Relaxed crystal structures

Y5Mo2O12 (C2/m), relaxed in r2SCAN:
{"group": "C2/m", "cell": {"a": 12.449, "b": 5.679, "c": 7.332, "beta": 107.19}, "sites": [["Mo", "4g", 0, 0.23, 0], ["Y", "4i", 0.1972, 0, 0.3642], ["Y", "4i", 0.1929, 0, 0.8264], ["Y", "2d", 0, 0.5, 0.5], ["O", "8j", 0.1617, 0.2344, 0.0807], ["O", "8j", 0.156, 0.2512, 0.577], ["O", "4i", -0.0006, 0, 0.2153], ["O", "4i", 0.0008, 0.5, 0.1834]]}

NaFeMoO5 (C2/c), relaxed in r2SCAN:
{"group": "C2/c", "cell": {"a": 6.911, "b": 9.267, "c": 7.028, "beta": 111.18}, "sites": [["Na", "4e", 0, 0.1931, 0.25], ["Fe", "4b", 0.5, 0, 0.5], ["Mo", "4e", 0, 0.1772, 0.75], ["O", "4e", 0.5, 0.0577, 0.75], ["O", "8f", 0.1882, 0.0658, 0.9258], ["O", "8f", 0.3883, 0.2101, 0.3865]]}

Ba2HfMoO6 (P4/mmm), relaxed in r2SCAN:
{"group": "P4/mmm", "cell": {"a": 5.863, "c": 4.074}, "sites": [["Ba", "2e", 0, 0.5, 0.5], ["Mo", "1a", 0, 0, 0], ["Hf", "1c", 0.5, 0.5, 0], ["O", "1b", 0, 0, 0.5], ["O", "1d", 0.5, 0.5, 0.5], ["O", "4j", 0.2476, 0.2476, 0]]}

Ba2TaMoO6 (P4/mmm), relaxed in r2SCAN:
{"group": "P4/mmm", "cell": {"a": 5.79, "c": 4.096}, "sites": [["Ba", "2e", 0, 0.5, 0.5], ["Mo", "1a", 0, 0, 0], ["Ta", "1c", 0.5, 0.5, 0], ["O", "1b", 0, 0, 0.5], ["O", "1d", 0.5, 0.5, 0.5], ["O", "4j", 0.2582, 0.2582, 0]]}

Ba2TaMoO6 (P4/mmm), relaxed in HSE06:
{"group": "P4/mmm", "cell": {"a": 5.781, "c": 4.099}, "sites": [["Ba", "2e", 0, 0.5, 0.5], ["Mo", "1a", 0, 0, 0], ["Ta", "1c", 0.5, 0.5, 0], ["O", "1b", 0, 0, 0.5], ["O", "1d", 0.5, 0.5, 0.5], ["O", "4j", 0.2594, 0.2594, 0]]}

Ba2TaMoO6 (Cmmm), relaxed in r2SCAN:
{"group": "Cmmm", "cell": {"a": 16.378, "b": 8.198, "c": 4.094}, "sites": [["Ba", "4j", 0, 0.2333, 0.5], ["Ba", "4f", 0.25, 0.25, 0.5], ["Mo", "4g", 0.1255, 0, 0], ["Ta", "4g", 0.3755, 0, 0], ["O", "2a", 0, 0, 0], ["O", "2b", 0.5, 0, 0], ["O", "4g", 0.256, 0, 0], ["O", "8p", 0.1249, 0.2593, 0], ["O", "4h", 0.1272, 0, 0.5], ["O", "4h", 0.3778, 0, 0.5]]}

Ba2TaMoO6 (Cmcm), relaxed in r2SCAN:
{"group": "Cmcm", "cell": {"a": 8.195, "b": 11.613, "c": 5.787}, "sites": [["Ba", "8g", 0.2561, 0.3766, 0.25], ["Mo", "4c", 0, 0.1234, 0.25], ["Ta", "4c", 0, 0.6274, 0.25], ["O", "4a", 0, 0, 0], ["O", "4b", 0, 0.5, 0], ["O", "8f", 0, 0.2558, -0.006], ["O", "8g", 0.2579, 0.1239, 0.25]]}

LiMoO2 (C2/m), relaxed in r2SCAN:
{"group": "C2/m", "cell": {"a": 10.634, "b": 2.791, "c": 4.991, "beta": 99.78}, "sites": [["Li", "2b", 0, 0.5, 0], ["Li", "2c", 0, 0, 0.5], ["Mo", "4i", 0.2523, 0, 0.2166], ["O", "4i", 0.3638, 0, 0.6161], ["O", "4i", 0.1118, 0, 0.8713]]}

Sr2TaMoO6 (P21/m), relaxed in r2SCAN:
{"group": "P2_1/m", "cell": {"a": 5.673, "b": 8.056, "c": 5.681, "beta": 90}, "sites": [["Sr", "2e", 0.0216, 0.25, 0.9975], ["Sr", "2e", 0.5136, 0.25, 0.4986], ["Mo", "2b", 0.5, 0, 0], ["Ta", "2c", 0, 0, 0.5], ["O", "2e", 0.4904, 0.25, 0.0439], ["O", "2e", 0.9966, 0.25, 0.4553], ["O", "4f", 0.2712, 0.0211, 0.7139], ["O", "4f", 0.2146, 0.9768, 0.2298]]}
